Relaxed crystal structures

Ta2C (R-3m), relaxed in r2SCAN+D4:
{"group": "R-3m", "cell": {"a": 3.102, "c": 14.97}, "sites": [["Ta", "6c", 0, 0, 0.251], ["C", "3a", 0, 0, 0]]}

Hf2C (R-3m), relaxed in r2SCAN+D4:
{"group": "R-3m", "cell": {"a": 3.282, "c": 15.691}, "sites": [["Hf", "6c", 0, 0, 0.2544], ["C", "3a", 0, 0, 0]]}

PtO2 (R-3m), relaxed in r2SCAN+D4:
{"group": "R-3m", "cell": {"a": 3.117, "c": 12.843}, "sites": [["O", "6c", 0, 0, 0.2605], ["Pt", "3a", 0, 0, 0]]}

HfSe2 (R-3m), relaxed in rev-vdW-DF2:
{"group": "R-3m", "cell": {"a": 3.741, "c": 19.044}, "sites": [["Se", "6c", 0, 0, 0.2503], ["Hf", "3a", 0, 0, 0]]}

HfTe2 (R-3m), relaxed in r2SCAN+D4:
{"group": "R-3m", "cell": {"a": 3.992, "c": 21.14}, "sites": [["Te", "6c", 0, 0, 0.2511], ["Hf", "3a", 0, 0, 0]]}

TiS2 (R-3m), relaxed in r2SCAN+D4:
{"group": "R-3m", "cell": {"a": 3.414, "c": 17.961}, "sites": [["S", "6c", 0, 0, 0.2552], ["Ti", "3a", 0, 0, 0]]}

ZrSe2 (R-3m), relaxed in rev-vdW-DF2:
{"group": "R-3m", "cell": {"a": 3.771, "c": 19.006}, "sites": [["Se", "6c", 0, 0, 0.2496], ["Zr", "3a", 0, 0, 0]]}

GeSe2 (R-3m), relaxed in rev-vdW-DF2:
{"group": "R-3m", "cell": {"a": 3.612, "c": 18.699}, "sites": [["Se", "6c", 0, 0, 0.2515], ["Ge", "3a", 0, 0, 0]]}

TaSe2 (R-3m), relaxed in rev-vdW-DF2:
{"group": "R-3m", "cell": {"a": 3.461, "c": 19.322}, "sites": [["Se", "6c", 0, 0, 0.2469], ["Ta", "3a", 0, 0, 0]]}

NbSe2 (R-3m), relaxed in r2SCAN+D4:
{"group": "R-3m", "cell": {"a": 3.488, "c": 19.508}, "sites": [["Se", "6c", 0, 0, 0.2488], ["Nb", "3a", 0, 0, 0]]}

NbSe2 (P63/mmc), no spin, relaxed in r2SCAN+D4:
{"group": "P6_3/mmc", "cell": {"a": 3.468, "c": 12.842}, "sites": [["Nb", "2b", 0, 0, 0.25], ["Se", "4f", "1/3", "2/3", 0.1206]]}
